Relaxed structures: Bi3Ta on amorphous SiO2

The learned potential PET-MAD made the oxide and the electrode by melting and quenching. DFT then relaxed the atoms toward forces of 0.1 eV/Å.

A periodic stack of oxide and electrode (Bi29O68Si34Ta10), relaxed in r2SCAN:
141
Lattice="10.5 0 0 0 10.5 0 0 0 26.1062" pbc="T T T"
Si 5.173 1.66 0.047
Si 2.019 7.902 0.14
O 6.304 8.257 0.218
O 3.739 2.319 0.347
O 1.541 6.354 0.276
O 8.801 9.401 0.328
Si 4.84 9.017 0.364
O 8.069 3.776 0.585
Si 2.558 3.134 1.085
Si 7.695 8.502 1.065
O 6.23 1.976 1.222
O 1.617 8.876 1.379
O 8.49 7.177 1.624
Si 7.587 2.684 1.758
O 1.565 2.169 1.908
O 4.488 9.183 1.928
O 8.69 1.529 2.123
O 3.217 4.199 2.129
O 7.165 9.3 2.359
Si 1.362 9.441 2.903
O 10.282 9.94 2.904
Si 5.668 9.366 2.979
O 7.202 3.347 3.205
Si 8.808 6.78 3.158
Si 9.36 0.719 3.396
O 2.14 0.269 3.481
Si 1.521 1.796 3.486
O 10.005 5.703 3.607
O 5.622 0.294 3.704
Si 3.331 4.19 3.754
O 1.961 8.211 3.805
O 7.435 6.269 3.857
O 10.491 1.724 4.037
O 5.48 8.13 3.972
O 4.817 3.791 4.224
O 9.442 7.886 4.239
O 2.342 2.974 4.268
O 3.011 5.7 4.288
O 8.196 0.334 4.498
Si 6.33 3.377 4.59
Si 2.53 7.14 4.892
Si 6.623 0.442 4.984
Si 10.148 6.601 5.036
O 6.387 1.975 5.438
Si 7.416 5.992 5.473
O 6.916 4.471 5.636
Si 5.379 8.2 5.572
O 1.118 6.753 5.686
O 3.766 7.808 5.792
O 6.052 9.694 5.955
O 8.955 6.119 6.061
O 6.362 7.04 6.164
Bi 1.143 9.461 7.945
Bi 4.913 5.603 8.849
Bi 7.038 3.481 9.163
Bi 10.496 3.64 9.347
Bi 3.103 3.058 9.53
Bi 0.163 6.948 9.569
Bi 6.707 10.428 9.58
Bi 9.915 0.45 9.67
Bi 7.238 7.288 9.931
Bi 3.513 10.344 9.851
Bi 3.067 6.997 10.867
Bi 7.025 2.211 11.864
Ta 1.421 4.33 12.007
Bi 8.974 5.252 12.036
Ta 4.29 4.184 12.114
Bi 1.088 9.839 12.117
Ta 2.773 1.888 12.322
Ta 0.584 7.12 12.778
Bi 8.581 9.203 12.941
Bi 5.898 6.597 12.952
Bi 5.225 10.237 13.016
Bi 10.087 2.369 13.451
Ta 2.866 6.11 13.869
Ta 4.985 2.44 14.053
Ta 7.291 4.195 14.118
Ta 2.459 3.538 14.61
Ta 8.441 6.69 14.627
Ta 0.111 5.066 14.701
Bi 2.358 0.553 14.918
Bi 0.881 7.899 15.585
Bi 4.215 8.279 15.716
Bi 8.716 9.708 15.931
Bi 4.964 4.978 16.02
Bi 7.211 2.019 16.205
Bi 0.286 2.468 16.578
Bi 8.433 4.871 16.914
Bi 4.18 2.043 16.953
Bi 1.917 5.348 17.017
Bi 6.922 7.784 17.171
O 3.082 10.122 19.891
O 3.068 2.487 20.101
O 4.384 4.964 20.095
O 7.606 0.821 20.179
O 4.731 7.717 20.221
O 9.706 9.511 20.344
O 5.558 2.671 20.62
Si 4.265 9.244 20.635
Si 2.699 1.022 20.704
O 5.369 10.452 20.697
O 1.091 0.961 20.843
Si 4.16 3.497 20.798
Si 6.271 1.283 21
Si 4.668 6.277 21.049
Si 8.361 10.167 21.038
Si 0.132 10.329 21.455
O 7.297 9.12 21.699
O 5.981 5.83 21.976
O 3.398 6.336 22.075
O 3.714 8.968 22.14
O 9.295 0.455 22.168
O 3.465 1.015 22.166
O 3.645 3.794 22.329
O 6.823 1.534 22.519
O 0.938 9.422 22.512
Si 3.876 10.243 23.118
Si 3.348 5.158 23.201
Si 6.706 9.022 23.231
O 5.463 10.084 23.533
Si 6.06 6.029 23.637
O 6.04 7.639 23.662
Si 7.177 2.014 24.021
O 8.182 3.284 24.038
O 1.93 5.209 23.982
O 8.095 9.151 24.037
Si 1.198 9.672 24.094
O 4.648 5.4 24.185
O 2.708 10.297 24.257
O 7.302 5.538 24.599
O 10.441 0.013 24.694
O 5.758 2.293 24.771
O 1.211 8.29 24.896
O 7.962 0.978 24.99
Si 8.884 10.166 25.013
Si 8.394 4.422 25.184
O 9.938 5.016 25.178
Si 1.075 5.133 25.385
O 3.62 8.112 25.904
O 4.983 0.056 25.988
O 1.604 3.795 26.089

A periodic stack of oxide and electrode (Bi29O68Si34Ta10), relaxed in r2SCAN:
141
Lattice="10.5 0 0 0 10.5 0 0 0 27.1748" pbc="T T T"
O 3.672 0.18 0.092
O 2.704 3.757 0.65
O 5.343 8.771 0.877
Si 6.735 7.976 1.016
O 10.083 7.737 1.106
Si 0.561 6.46 1.289
Si 4.281 9.893 1.339
O 7.883 9.044 1.387
O 10.216 5.095 1.552
O 1.733 1.518 1.968
Si 9.343 8.847 2.048
O 3.03 9.072 1.968
O 10.108 10.273 2.003
Si 2.472 2.988 2.079
O 6.573 6.829 2.186
O 4.993 0.507 2.281
O 9.932 2.494 2.436
O 1.492 6.936 2.544
Si 0.288 1.102 2.637
Si 10.407 4.023 2.757
O 3.857 2.765 2.876
O 4.021 6.77 2.905
O 1.514 3.91 3.014
Si 2.773 7.817 2.954
Si 5.51 7.167 3.356
Si 4.594 1.47 3.512
O 9.102 8.268 3.557
O 5.627 8.802 3.666
O 9.682 4.756 3.97
O 0.522 0.659 4.198
O 5.849 2.07 4.369
O 2.648 8.502 4.421
O 3.652 0.6 4.502
O 8.579 2.103 4.652
O 7.297 4.351 5.031
O 5.783 6.839 4.951
Si 7.106 2.709 5.115
Si 8.875 8.165 5.166
Si 8.82 4.961 5.305
Si 5.88 8.482 5.273
Si 3.226 9.752 5.299
O 8.888 6.575 5.627
Si 0.407 0.023 5.688
O 7.424 8.793 5.668
O 10.02 9.146 5.796
O 4.62 9.204 6.032
Si 9.081 2.314 6.233
O 1.931 10.193 6.205
O 9.514 3.908 6.395
O 10.18 1.19 6.614
O 7.468 2.276 6.699
Bi 4.262 5.392 7.459
Bi 5.187 0.258 9.144
Bi 1.498 6.454 9.109
Bi 5.611 7.321 9.287
Bi 8.046 9.878 9.282
Bi 2.358 3.42 9.566
Bi 5.606 3.602 9.569
Bi 9.556 3.176 10.197
Bi 9.12 6.555 10.31
Bi 10.422 0.26 11.341
Bi 3.298 7.103 11.442
Bi 3.106 1.129 11.884
Bi 6.409 10.063 11.881
Ta 1.258 4.823 11.975
Ta 3.9 4.002 12.2
Ta 8.703 4.624 12.585
Bi 6.424 2.674 12.683
Bi 6.142 6.249 12.991
Ta 0.023 2.621 13.143
Bi 9.987 7.256 13.378
Bi 8.759 0.358 14.28
Bi 2.721 6.027 14.308
Bi 1.577 0.16 14.398
Ta 2.488 3.06 14.38
Ta 8.139 3.219 14.904
Ta 5.126 3.963 15.044
Bi 5.068 9.529 14.951
Ta 0.216 4.702 15.078
Ta 8.127 5.852 15.217
Ta 5.222 6.731 15.792
Bi 0.103 2.146 16.457
Bi 7.578 8.476 16.607
Bi 3.67 1.689 16.829
Bi 6.766 1.646 16.96
Bi 3.127 8.316 17.232
Bi 3.118 4.875 17.318
Bi 6.665 4.806 17.59
Bi 9.915 5.711 17.578
Bi 5.575 7.702 18.753
O 0.258 2.974 19.854
O 2.571 1.908 20.649
O 5.045 0.728 20.894
Si 0.978 1.905 20.916
O 0.439 0.37 20.984
O 6.176 5.45 20.965
Si 10.278 3.933 21.135
O 8.66 4.028 21.12
O 0.136 8.097 21.1
Si 3.994 1.92 21.386
O 4.668 3.37 21.421
O 0.338 5.435 21.475
Si 7.63 5.145 21.697
O 8.488 6.512 21.788
Si 10.094 6.806 21.947
Si 0.314 9.53 21.897
O 0.509 2.873 22.175
Si 5.373 4.614 22.161
Si 4.99 0.083 22.409
O 4.291 9.13 22.556
O 1.651 9.404 22.812
O 9.451 9.578 22.812
O 3.896 1.253 22.892
O 6.819 4.429 22.967
O 4.264 5.285 23.1
O 6.362 0.194 23.254
O 10.25 7.243 23.537
Si 2.999 8.903 23.547
O 2.922 7.341 23.963
Si 9.305 8.495 24.046
O 7.857 7.81 24.301
O 10.477 1.468 24.366
Si 3.953 6.173 24.424
Si 6.449 0.313 24.885
O 5.36 6.866 24.86
O 3.276 9.765 24.874
O 7.922 0.868 25.308
Si 6.603 7.783 25.332
O 9.717 9.445 25.319
Si 9.532 0.582 25.411
O 5.153 1.165 25.384
O 2.446 1.65 25.542
O 6.191 9.337 25.489
Si 0.896 2.099 25.608
O 3.285 5.213 25.563
Si 3.648 0.589 25.725
O 1.012 3.714 25.842
Si 2.122 4.679 26.59
O 10.377 1.277 26.673
O 7.061 7.245 26.788
O 1.461 6.061 27.166

A periodic stack of oxide and electrode (Bi29O68Si34Ta10), relaxed in r2SCAN:
141
Lattice="10.5 0 0 0 10.5 0 0 0 27.4542" pbc="T T T"
O 1.554 4.933 0.343
Si 0.536 6.209 0.346
Si 1.892 8.979 0.314
O 0.753 1.467 0.422
O 1.371 7.524 0.736
O 6.479 7.842 0.919
O 3.942 3.956 1.146
Si 4.085 2.328 1.296
O 9.807 6.111 1.383
O 1.886 9.935 1.617
Si 1.405 0.977 1.84
O 5.328 1.693 2.096
O 2.734 1.865 2.065
O 7.195 10.191 2.191
Si 6.91 8.565 2.282
O 8.246 7.766 2.849
Si 9.403 6.591 2.87
Si 6.43 0.913 2.985
O 0.332 1.114 3.05
O 5.483 8.459 3.077
O 7.333 2.106 3.594
O 8.885 5.254 3.615
O 0.317 6.969 3.629
Si 4.773 9.392 4.195
O 3.285 10.112 4.162
O 5.782 0.163 4.29
O 0.079 3.266 4.511
Si 0.028 1.629 4.58
O 4.628 4.28 4.939
Si 9.538 4.473 4.879
O 2.281 5.35 4.989
Si 1.044 6.428 4.996
O 9.032 1.327 5.241
Si 7.68 2.34 5.173
O 1.228 0.921 5.444
O 4.59 8.318 5.384
Si 2.756 0.356 5.551
O 8.259 3.798 5.583
O 1.701 7.756 5.644
O 10.341 5.6 5.747
O 3.74 1.63 5.782
O 6.231 2.364 5.979
Si 4.686 2.945 5.951
Si 3.584 5.12 5.969
Si 3.205 8.078 6.213
O 2.907 9.656 6.697
O 3.653 6.566 6.791
O 3.827 3.882 7.071
Bi 6.973 6.002 8.241
Bi 9.725 2.446 8.408
Bi 9.912 5.999 9.121
Bi 6.042 8.92 9.146
Bi 6.827 1.711 9.178
Bi 9.17 9.405 9.343
Bi 5.732 4.394 10.346
Bi 1.916 10.106 10.339
Ta 8.595 4.014 10.599
Ta 9.381 1.382 11.104
Bi 1.09 3.439 11.472
Bi 1.485 7.234 11.591
Bi 4.609 7.747 11.715
Ta 7.06 10.372 11.701
Bi 4.244 1.121 12.149
Ta 10.152 9.484 12.141
Bi 7.72 7.735 12.576
Bi 7.292 2.562 12.959
Bi 9.465 4.937 13.156
Ta 2.584 9.436 13.325
Bi 0.65 1.255 13.679
Bi 3.853 4.361 13.663
Ta 5.431 9.663 13.955
Ta 8.383 0.02 14.151
Bi 0.121 8.269 14.832
Ta 1.034 3.937 14.967
Bi 3.709 7.318 15.15
Ta 9.069 2.644 15.408
Bi 7.134 7.796 15.702
Bi 6.765 4.482 15.797
Ta 9.666 5.59 15.853
Bi 3.286 10.472 16.03
Bi 6.505 0.78 16.333
Bi 3.593 3.177 16.38
Bi 9.607 10.415 16.962
Bi 1.797 5.809 17.296
Bi 0.394 2.852 17.656
Bi 9.575 7.038 18.309
Bi 8.222 4.209 18.379
O 8.211 0.801 20.099
O 0.066 1.819 20.703
O 0.177 9.681 20.672
Si 9.68 0.466 20.867
O 0.787 6.915 20.999
O 1.306 4.207 21.314
O 6.248 9.989 21.392
Si 7.389 0.644 21.541
Si 0.446 8.381 21.658
Si 0.569 2.836 21.845
Si 1.309 5.708 21.978
O 8.842 0.302 22.282
O 9.513 8.187 22.348
O 6.701 1.776 22.516
O 2.773 6.213 22.49
O 4.4 8.314 22.573
O 1.723 8.625 22.669
O 1.523 1.941 22.814
O 9.809 3.316 22.776
Si 5.673 9.28 22.759
Si 3.003 7.696 23.142
O 0.323 5.641 23.277
O 6.987 8.521 23.309
Si 8.567 8.353 23.622
O 5.251 10.489 23.768
Si 6.141 1.34 24.006
Si 10.245 4.304 24.005
Si 1.458 2.078 24.432
O 8.648 6.96 24.378
O 9.114 9.516 24.599
O 1.016 3.612 24.746
O 5.293 2.475 24.776
O 3.076 7.548 24.757
O 7.351 0.948 24.99
O 2.876 1.639 25.019
O 9.042 4.566 25.047
O 0.362 1.172 25.168
Si 8.909 6.071 25.66
Si 8.198 10.28 25.69
Si 4.022 2.462 25.784
O 5.428 7.583 25.891
O 3.465 3.95 26.061
Si 3.853 7.545 26.185
O 10.34 6.381 26.352
O 7.342 9.123 26.376
O 7.672 6.377 26.646
Si 0.176 0.574 26.652
O 0.882 9.622 26.686
Si 6.746 7.706 26.806
O 9.088 0.439 26.855
O 3.663 6.25 27.127
O 3.348 8.81 27.073
O 4.27 1.76 27.226
Si 3.139 4.769 27.427

A periodic stack of oxide and electrode (Bi29O68Si34Ta10), relaxed in r2SCAN:
141
Lattice="10.5 0 0 0 10.5 0 0 0 26.3609" pbc="T T T"
O 3.313 8.782 0.012
Si 7.32 4.03 0.315
O 6.021 4.987 0.353
O 0.016 2.803 0.707
Si 4.51 5.452 0.699
O 8.665 4.767 0.819
O 2.557 2.104 0.995
O 8.726 9.595 1.09
O 7.14 2.75 1.298
O 0.683 5.295 1.31
Si 10.025 4.166 1.445
O 4.436 6.862 1.51
Si 3.382 8.097 1.491
O 3.837 4.318 1.623
O 1.925 7.561 1.92
O 4.864 1.919 2.127
Si 3.517 2.807 2.08
O 9.779 7.376 2.067
Si 0.692 6.606 2.272
Si 9.168 8.821 2.439
O 3.827 9.261 2.504
Si 6.352 2.295 2.639
O 9.801 3.934 3.041
O 7.816 8.771 3.326
O 10.332 9.53 3.306
O 7.182 1.126 3.424
O 2.746 2.89 3.493
O 6.149 3.495 3.734
O 7.084 6.246 3.713
O 0.737 6.031 3.799
O 0.583 1.388 3.926
Si 4.235 9.437 4.048
Si 6.908 7.808 4.22
Si 10.406 4.734 4.33
O 4.647 0.475 4.367
O 5.423 8.381 4.359
Si 10.486 0.025 4.571
Si 1.659 2.411 4.579
Si 7.661 1.004 4.999
O 2.975 9.234 5.038
O 0.879 3.725 5.142
O 9.02 0.229 5.186
Si 7.688 5.846 5.206
Si 6.39 3.377 5.342
O 9.175 5.238 5.257
O 7.772 2.536 5.535
O 2.387 1.557 5.739
O 7.559 7.414 5.706
Si 5.046 0.885 5.911
O 6.639 4.849 5.946
O 0.861 10.054 5.852
O 6.566 0.286 5.979
O 5.187 2.516 6.029
Si 2.474 10.428 6.091
O 3.98 0.147 6.886
Bi 6.491 7.565 8.707
Bi 1.67 9.705 8.92
Bi 9.541 7.024 8.998
Bi 5.784 4.549 9.266
Bi 9.173 3.924 9.457
Bi 9.381 0.479 9.92
Bi 2.042 3.498 10.009
Bi 2.409 6.782 10.025
Bi 6.336 10.228 10.61
Bi 3.051 0.508 11.052
Ta 8.383 8.029 11.5
Ta 0.412 8.676 11.48
Bi 5.662 6.528 11.554
Bi 6.859 2.773 11.71
Ta 10.421 5.921 11.698
Ta 9.727 3.133 12.231
Ta 8.599 0.247 12.747
Bi 2.039 3.834 13.106
Ta 8.182 5.557 13.255
Bi 2.058 7.144 13.582
Bi 0.884 0.447 13.671
Bi 5.571 4.312 14.221
Ta 9.856 7.939 14.221
Bi 6.976 8.458 14.18
Bi 5.963 1.032 14.295
Ta 8.318 2.966 14.558
Ta 10.334 5.162 14.641
Ta 8.594 0.332 15.452
Bi 2.363 4.791 16.388
Bi 7.704 5.344 16.586
Bi 10.419 2.485 16.757
Bi 4.622 6.899 16.837
Bi 0.251 9.519 16.933
Bi 3.579 9.791 17.008
Bi 0.035 6.46 17.319
Bi 7.454 2.271 17.411
Bi 7.378 9.043 17.45
Bi 5.459 10.354 19.406
O 4.807 4.041 19.504
Bi 3.568 8.034 19.482
O 2.478 2.33 20.457
O 7.364 3.347 20.544
O 10.204 3.371 20.589
Si 3.59 3.58 20.555
O 2.3 4.628 20.749
Si 5.924 4.108 20.762
O 8.909 1.139 20.941
O 10.299 9.21 20.966
Si 1.278 3.344 21.068
Si 8.771 2.751 21.165
O 6.25 5.633 21.227
O 8.46 7.074 21.289
O 4.754 3.452 21.753
Si 9.638 10.492 21.808
Si 9.467 8.155 21.936
Si 7.246 6.46 22.201
O 8.659 9.444 22.627
O 1.171 3.082 22.661
O 8.591 2.982 22.753
O 0.154 0.659 22.879
O 10.35 7.369 23.046
O 6.609 7.733 22.971
O 7.832 5.456 23.315
O 2.092 5.286 23.483
Si 1.107 4.083 23.913
Si 8.528 4.122 23.897
O 3.206 7.558 23.991
O 4.895 9.552 24.086
O 10.068 4.471 24.258
Si 6.246 8.6 24.29
Si 0.38 0.22 24.431
O 1.012 9.24 24.441
Si 0.239 7.821 24.566
Si 2.563 6.248 24.673
Si 4.086 8.457 24.999
O 7.652 3.587 25.142
O 7.279 9.465 25.136
O 9.475 0.226 25.219
O 1.337 1.144 25.3
O 1.771 3.59 25.288
O 1.167 6.763 25.341
O 5.469 7.606 25.34
O 9.408 8.049 25.442
O 3.591 5.619 25.731
Si 8.707 9.459 25.849
Si 1.397 2.398 26.303

A periodic stack of oxide and electrode (Bi29O68Si34Ta10), relaxed in r2SCAN:
141
Lattice="10.5 0 0 0 10.5 0 0 0 26.6697" pbc="T T T"
O 6.218 3.966 0.078
Si 1.264 5.631 0.269
O 1.89 1.346 0.454
Si 0.952 2.687 0.635
O 5.121 7.579 0.661
O 7.879 9.19 0.75
O 1.495 4.17 0.95
O 1.422 9.273 0.946
O 0.797 6.723 1.381
Si 6.133 4.675 1.512
O 7.386 5.78 1.643
O 4.648 5.284 1.744
O 10.384 2.434 1.842
Si 4.482 6.902 1.968
Si 1.515 8.046 2.008
Si 8.022 9.696 2.248
O 6.885 0.395 2.297
O 3.027 7.53 2.274
O 9.518 10.253 2.557
O 6.723 3.861 2.839
O 9.389 4.543 3.122
Si 7.867 5.061 3.057
O 5.381 7.213 3.241
Si 10.176 3.137 3.291
O 7.754 8.493 3.317
O 0.829 8.6 3.389
Si 6.069 0.632 3.651
Si 0.105 10.025 3.757
O 1.303 0.647 3.946
O 4.73 1.498 3.976
O 1.13 3.263 4.037
Si 6.716 7.48 4.079
O 5.629 9.66 4.163
O 9.302 2.212 4.284
O 7.562 6.087 4.264
O 7.146 1.159 4.728
Si 1.495 1.955 4.949
O 9.72 10.225 5.137
Si 4.287 1.332 5.57
Si 9.504 1.291 5.627
O 6.147 7.812 5.595
O 2.913 2.122 5.678
Si 5.499 9.31 5.768
O 4.132 10.24 6.019
O 0.445 1.784 6.182
Si 6.897 1.126 6.329
O 5.494 1.946 6.529
Bi 10.079 6.397 6.588
O 6.593 10.083 6.72
O 8.39 1.53 6.808
Bi 1.413 8.328 7.995
Bi 4.322 7.409 8.094
Bi 1.261 4.53 8.442
Bi 7.965 7.736 8.374
Bi 7.546 4.779 8.596
Bi 4.341 4.535 9.107
Ta 10.433 6.751 9.968
Bi 9.769 9.866 10.19
Bi 9.648 3.812 10.452
Bi 3.932 9.42 10.506
Ta 2.59 6.6 10.577
Bi 1.696 0.897 11.29
Bi 5.258 6.906 11.753
Ta 1.182 8.514 11.978
Bi 8.467 7.52 12.425
Bi 2.751 4 12.538
Ta 0.386 5.862 12.531
Bi 9.242 3.523 13.625
Ta 2.997 6.668 13.632
Bi 9.732 10.378 13.575
Bi 6.407 10.086 13.719
Bi 5.625 4.44 14.23
Bi 3.009 9.498 14.3
Ta 0.331 7.821 14.734
Ta 5.625 7.399 14.751
Ta 8.43 5.99 14.921
Ta 1.115 5.171 15.048
Bi 1.865 2.217 15.172
Ta 8.009 8.52 15.692
Bi 6.759 1.362 16.307
Bi 9.803 3.436 16.689
Bi 3.465 6.396 16.682
Bi 4.189 3.251 16.865
Bi 0.038 9.972 16.867
Bi 4.978 9.361 17.068
Bi 6.804 6.089 17.277
Bi 10.277 6.631 17.35
Bi 7.736 9.744 18.364
O 9.313 3.824 19.579
O 1.255 2.422 19.902
O 1.227 5.135 19.887
Si 0.373 3.761 20.179
O 2.447 10.494 20.823
O 2.473 7.624 20.875
Si 1.553 1.357 21.12
Si 8.739 4.152 21.115
Si 1.919 6.061 21.084
O 9.585 8.195 21.202
O 0.06 0.635 21.318
O 8.623 5.762 21.255
O 7.404 3.421 21.638
O 3.07 5.018 21.599
O 10.222 3.705 21.727
Si 2.353 9.078 21.681
Si 10.044 9.653 21.852
Si 9.65 6.767 22.02
O 0.686 6.264 22.093
O 2.336 2.391 22.211
O 4.842 3.173 22.468
O 0.94 9.138 22.525
Si 3.297 3.713 22.574
O 8.649 9.975 22.578
Si 6.405 2.892 22.831
O 3.416 9.26 22.885
O 6.752 1.308 23.073
Si 8.05 0.512 23.637
O 9.213 6.686 23.571
O 9.257 1.56 23.974
O 3.04 4.46 24.036
O 6.746 3.656 24.2
O 2.521 7.247 24.191
Si 2.99 8.82 24.394
Si 3.245 5.897 24.796
O 4.825 6.259 24.949
O 7.798 10.169 24.995
Si 9.361 6.348 25.144
O 1.959 9.847 25.15
O 4.343 8.852 25.264
O 6.795 7.858 25.36
Si 9.586 1.782 25.54
O 8.274 5.216 25.57
Si 7.412 3.848 25.653
O 0.258 5.72 25.675
Si 5.27 7.617 25.734
O 0.258 2.844 25.838
O 9.278 7.85 25.776
Si 7.981 8.814 25.879
O 8.241 2.512 26.117
O 10.198 0.373 26.171
O 2.733 5.904 26.332
Si 1.263 10.44 26.509

A periodic stack of oxide and electrode (Bi29O68Si34Ta10), relaxed in r2SCAN:
141
Lattice="10.5 0 0 0 10.5 0 0 0 25.0705" pbc="T T T"
Si 6.28 5.065 0.301
Si 3.536 6.192 0.438
O 8.667 2.827 0.486
O 2.665 4.86 0.819
Si 3.719 0.497 0.924
O 5.041 5.877 0.886
Si 0.037 7.358 0.949
O 5.07 10.061 0.894
O 0.307 5.765 1.038
O 8.92 7.54 0.995
O 7.657 10.233 0.957
O 3.095 7.508 1.236
O 0.609 3.087 1.287
O 2.439 10.077 1.262
O 7.473 5.231 1.391
Si 1.254 4.573 1.559
Si 9.62 2.585 1.771
Si 8.087 6.587 2.008
O 3.816 1.66 2.065
O 0.802 8.201 2.126
Si 2.36 8.677 2.052
O 9.479 1.025 2.298
Si 7.981 0.334 2.419
O 7.034 1.615 2.673
O 6.885 7.422 2.685
O 9.137 3.567 2.961
O 9.227 6.296 3.109
O 1.356 4.614 3.178
O 5.328 3.473 3.408
Si 4.134 2.303 3.532
O 3.147 9.003 3.453
O 7.63 9.751 3.598
O 3.131 6.5 3.883
Si 6.437 2.364 3.972
Si 6.99 8.298 4.042
O 2.762 2.702 4.298
O 5.171 1.396 4.48
Si 1.553 3.761 4.544
Si 3.822 7.909 4.457
Si 9.114 3.589 4.579
O 5.431 8.214 4.62
Si 9.352 6.538 4.691
O 7.695 2.803 4.928
O 0.132 3.045 4.969
O 0.412 6.94 5.017
O 8.141 7.614 5.02
Si 1.999 6.478 5.134
O 8.993 5.056 5.273
O 1.953 4.919 5.635
O 2.898 7.707 5.848
Bi 7.516 0.015 7.743
Bi 4.47 0.118 7.695
Bi 10.039 4.586 8.412
Bi 7.828 7.492 8.389
Bi 4.765 7.735 8.757
Bi 1.312 7.256 8.981
Bi 2.454 4.453 9.428
Bi 1.522 0.933 9.756
Bi 5.893 1.167 10.125
Bi 9.164 1.012 10.714
Bi 8.342 4.604 10.866
Bi 9.337 7.701 11.127
Ta 0.531 3.404 11.41
Bi 2.649 8.816 11.412
Bi 4.9 5.642 11.485
Bi 5.938 8.714 11.646
Bi 3.504 2.675 12.169
Ta 2.046 5.684 12.382
Ta 1.233 0.832 12.812
Ta 10.08 5.362 13.236
Ta 9.618 2.445 13.464
Bi 9.245 9.83 13.551
Bi 6.613 2.72 13.724
Bi 6.954 6.167 13.977
Ta 4.246 7.427 14.003
Bi 4.011 10.465 14.047
Ta 1.533 8.576 14.05
Ta 1.687 3.362 14.316
Ta 4.33 4.546 14.305
Ta 1.958 6.062 15.077
Bi 0.363 0.853 15.779
Bi 9.865 7.406 15.854
Bi 9.612 4.061 15.96
Bi 6.099 8.585 16.03
Bi 3.443 2.131 16.484
Bi 6.241 3.424 16.591
Bi 2.843 8.733 16.657
Bi 4.531 6.088 16.939
Bi 1.691 4.408 17.494
O 7.238 10.081 19.286
O 9.097 1.478 19.563
O 6.395 7.244 19.74
O 1.474 1.741 19.767
O 6.645 2.249 20.01
O 4.092 2.509 20.001
Si 7.641 0.973 20.126
Si 6.773 8.766 20.176
O 1.04 5.662 20.307
Si 10.45 1.831 20.383
O 5.56 4.717 20.41
Si 5.441 3.106 20.687
Si 2.744 2.072 20.769
O 10.28 3.349 21.005
Si 6.193 6.118 20.964
O 5.708 9.463 21.248
Si 0.996 4.37 21.373
O 7.913 8.59 21.374
O 0.007 0.667 21.485
O 2.808 7.25 21.502
O 2.281 3.41 21.579
O 7.628 5.675 21.608
Si 1.309 6.692 21.579
O 7.634 0.609 21.743
O 3.099 0.861 21.789
O 0.364 7.952 21.919
O 5.269 6.895 22.062
O 5.286 2.865 22.305
Si 7.03 9.67 22.258
O 1.049 5.434 22.634
Si 3.89 7.514 22.676
Si 10.483 0.482 23.065
O 7.663 2.857 23.13
Si 8.185 5.757 23.134
O 3.719 9.092 23.133
Si 2.98 0.056 23.193
Si 10.057 8.204 23.309
O 8.862 7.168 23.386
O 9.491 9.738 23.415
O 1.409 10.413 23.531
Si 6.159 2.639 23.648
O 9.267 4.621 23.623
O 10.126 1.94 23.674
O 6.693 9.3 23.788
O 3.517 6.568 23.938
Si 8.999 3.062 23.989
O 6.851 5.734 24.03
O 6.144 1.171 24.265
O 3.521 0.97 24.444
O 0.53 7.92 24.582
O 5.792 3.591 24.912
Si 6.387 10.296 25.042
